Relaxed structures: Hg0.0625Mg0.9375S/Zn0.8125Cd0.125Mg0.0625S0.375Se0.4375Te0.1875 on Zn0.375Cd0.625S(001)

Each layer is strained to the substrate's lattice, and an alloy is one quasirandom cell.

Bulk Zn0.8125Cd0.125Mg0.0625S0.375Se0.4375Te0.1875, strained in its (001) plane (2 Cd, 1 Mg, 6 S, 7 Se, 3 Te and 13 Zn atoms), relaxed in r2SCAN+rVV10:
32
Lattice="8.0299 0 0 0 8.0299 0 0 0 11.4561" pbc="T T T"
Zn 0.049 4.085 0.71
Zn 8.016 7.961 0.769
Cd 4.022 0.068 0.948
Zn 3.952 3.943 0.856
S 1.957 3.962 2.107
Se 6.063 3.975 2.128
S 1.841 0.043 2.214
S 6.186 0.05 2.233
Zn 1.964 5.991 3.32
Zn 6.055 6.067 3.379
Zn 1.904 2.031 3.537
Zn 6.14 1.975 3.61
Se 4.004 2.034 4.9
Te 4 6.026 4.895
S 0.026 1.99 4.992
Te 0.004 6.016 4.988
Zn 0.036 0.139 6.444
Zn 8.013 3.852 6.39
Zn 4.042 3.954 6.436
Mg 3.957 0.113 6.587
Se 1.976 4.068 7.78
Se 6.068 3.971 7.874
S 1.889 7.948 7.855
Se 6.126 0.037 7.955
Zn 1.811 6.055 9.24
Cd 1.972 1.963 9.32
Zn 6.216 5.997 9.308
Zn 6.083 2.034 9.37
Te 3.991 5.958 10.677
Se 4.111 2.084 10.778
S 0.021 6.031 10.794
Se 7.954 1.995 10.902

A superlattice of the two layers (3 Cd, 2 Hg, 23 Mg, 34 S, 9 Se, 5 Te and 20 Zn atoms), relaxed in r2SCAN:
96
Lattice="8.0299 0 0 0 8.0299 0 0 0 34.1179" pbc="T T T"
Hg 0.024 0.054 0.685
Mg 4.005 0.142 0.767
Mg 0.006 3.759 0.82
Mg 4.014 3.885 0.754
S 5.962 0.047 2.22
S 2.021 3.952 2.186
S 6.014 3.952 2.175
S 2.081 0.049 2.252
Mg 6.026 6.011 3.539
Mg 2.012 6.006 3.551
Mg 2.018 2.015 3.668
Mg 6.018 2.008 3.653
S 0 2.011 5.031
S 4.023 2.012 5.046
S 0.001 6.017 4.955
S 4.022 6.013 4.957
Mg 0.002 4.035 6.402
Mg 4.02 4.037 6.394
Mg 0.003 8.009 6.394
Mg 4.019 8.005 6.387
S 2.019 4.026 7.787
S 6.018 4.026 7.787
S 2.015 8.023 7.79
S 6.021 8.023 7.789
Mg 2.031 2.01 9.181
Mg 6.004 2.011 9.177
Mg 2.032 6.025 9.194
Mg 6.003 6.024 9.19
S 0 2.081 10.532
S 0 5.957 10.53
S 4.02 2.01 10.613
S 4.02 6.028 10.615
Mg 4.025 0.002 12.016
Hg 8.019 0 12.031
Mg 4.02 4.022 12.023
Mg 8.026 4.025 12.003
S 1.99 4.036 13.396
S 6.04 4.035 13.412
S 2.09 8.02 13.497
S 5.94 8.021 13.531
Mg 1.988 2.041 14.8
Mg 6.039 2.052 14.838
Mg 1.997 5.998 14.859
Mg 6.03 5.987 14.891
S 3.996 2.134 16.149
S 0.016 2.001 16.228
S 3.998 5.914 16.243
S 0.013 6.038 16.303
Zn 0.048 3.986 17.514
Zn 0.019 0.039 17.563
Cd 4.005 0.048 17.583
Zn 3.937 3.98 17.562
S 6.148 0.086 18.939
S 1.975 3.957 18.878
Se 6.032 3.956 18.876
S 1.887 0.062 18.971
Zn 1.969 5.997 20.071
Zn 6.054 6.085 20.082
Zn 1.928 2.035 20.311
Zn 6.103 1.975 20.371
Te 4.014 6.042 21.638
S 0.015 1.991 21.732
Se 4 2.04 21.699
Te 8.021 6.028 21.715
Zn 8.007 3.862 23.127
Zn 0.034 0.141 23.191
Zn 4.044 3.983 23.2
Mg 3.958 0.108 23.359
Se 1.966 4.076 24.532
Se 6.074 3.976 24.636
S 1.883 7.954 24.612
Se 6.13 0.039 24.717
Zn 1.804 6.059 25.997
Cd 1.971 1.971 26.083
Zn 6.092 2.036 26.137
Zn 6.217 5.999 26.073
Te 3.986 5.963 27.433
Se 4.113 2.076 27.547
S 0.019 6.035 27.565
Se 7.957 1.997 27.684
Zn 0.039 4.093 28.95
Zn 8.012 7.957 29.012
Zn 3.94 3.947 29.067
Cd 4.028 0.056 29.182
S 1.964 3.974 30.34
Se 6.039 3.993 30.36
S 1.842 0.036 30.455
S 6.186 0.031 30.491
Zn 1.987 5.998 31.572
Zn 6.026 6.062 31.664
Zn 1.909 2.03 31.775
Zn 6.129 1.982 31.838
Se 4.003 2.006 33.139
S 0.019 2.075 33.181
Te 0.016 5.871 33.232
Te 3.982 6.04 33.209
